Relaxed structures from a DFT study of gaseous Nb(NtBu)(NEt2); name: (tert-butylimido)(diethylamido)niobium

They can include metastable forms and fragments. An ion may have rearranged or come apart. Learned potentials proposed many of the starting structures.

The neutral form of Nb(NtBu)(NEt2) (8 C, 19 H, 2 N and 1 Nb atoms, triplet), relaxed in ωB97X-D3(BJ):
30
pbc="F F F"
Nb 0.635 -1.104 -1.601
C 1.524 0.7 1.628
C 1.842 1.193 0.209
C 3.341 1.498 0.079
C 1.017 2.449 -0.107
N 1.492 0.162 -0.745
H 0.45 0.472 1.719
H 2.094 -0.215 1.852
H 1.784 1.464 2.38
H 3.934 0.593 0.284
H 3.574 1.837 -0.942
H 3.646 2.286 0.788
H 1.218 2.789 -1.135
H -0.059 2.227 -0.022
H 1.262 3.267 0.589
C -0.507 -2.686 1.126
C -1.619 -1.933 0.405
N -1.201 -1.51 -0.92
C -2.271 -0.964 -1.75
C -2.916 0.314 -1.212
H -0.824 -2.986 2.137
H -0.225 -3.594 0.569
H 0.389 -2.054 1.23
H -2.512 -2.584 0.318
H -1.926 -1.067 1.023
H -1.853 -0.747 -2.756
H -3.047 -1.737 -1.919
H -3.446 0.132 -0.264
H -3.649 0.715 -1.931
H -2.147 1.082 -1.032

The cation of Nb(NtBu)(NEt2) (8 C, 19 H, 2 N and 1 Nb atoms, charge +1, doublet), relaxed in ωB97X-D3(BJ):
30
pbc="F F F"
Nb 0.856 -1.233 0.877
C -0.095 2.524 1.464
C 1.052 1.923 0.642
C 0.914 2.275 -0.844
C 2.413 2.376 1.187
N 0.984 0.473 0.77
H -0.069 3.622 1.394
H -0.007 2.243 2.524
H -1.071 2.18 1.091
H 1.714 1.803 -1.434
H -0.058 1.944 -1.24
H 0.985 3.365 -0.978
H 2.523 2.098 2.247
H 2.501 3.47 1.11
H 3.236 1.924 0.612
C -1.543 -0.698 -2.256
C -1.747 -0.701 -0.745
N -0.77 -1.54 -0.05
C -1.029 -2.986 -0.079
C 0.08 -3.754 0.652
H -0.538 -0.327 -2.51
H -2.284 -0.04 -2.733
H -1.664 -1.702 -2.692
H -1.644 0.315 -0.342
H -2.759 -1.056 -0.485
H -1.084 -3.34 -1.121
H -1.998 -3.197 0.403
H 1.073 -3.636 0.164
H -0.109 -4.835 0.639
H 0.139 -3.492 1.732

The anion of Nb(NtBu)(NEt2) (8 C, 19 H, 2 N and 1 Nb atoms, charge -1, doublet), relaxed in ωB97X-D3(BJ):
30
pbc="F F F"
Nb -0.633 0.87 -1.036
C 1.659 1.393 2.055
C 2.026 1.597 0.574
C 3.084 0.56 0.158
C 2.599 3.014 0.384
N 0.858 1.447 -0.249
H 0.87 2.107 2.341
H 1.265 0.377 2.209
H 2.533 1.539 2.717
H 2.685 -0.458 0.295
H 3.325 0.684 -0.91
H 4.013 0.661 0.749
H 2.851 3.172 -0.677
H 1.839 3.761 0.662
H 3.505 3.176 0.997
C -0.625 -1.812 1.162
C -1.589 -2.046 0.005
N -1.625 -0.925 -0.901
C -2.42 -1.163 -2.094
C -3.932 -1.253 -1.859
H -0.613 -2.678 1.847
H 0.395 -1.639 0.786
H -0.918 -0.916 1.731
H -1.287 -2.971 -0.54
H -2.595 -2.263 0.424
H -2.236 -0.331 -2.809
H -2.074 -2.08 -2.623
H -4.193 -2.108 -1.213
H -4.473 -1.378 -2.815
H -4.293 -0.335 -1.369
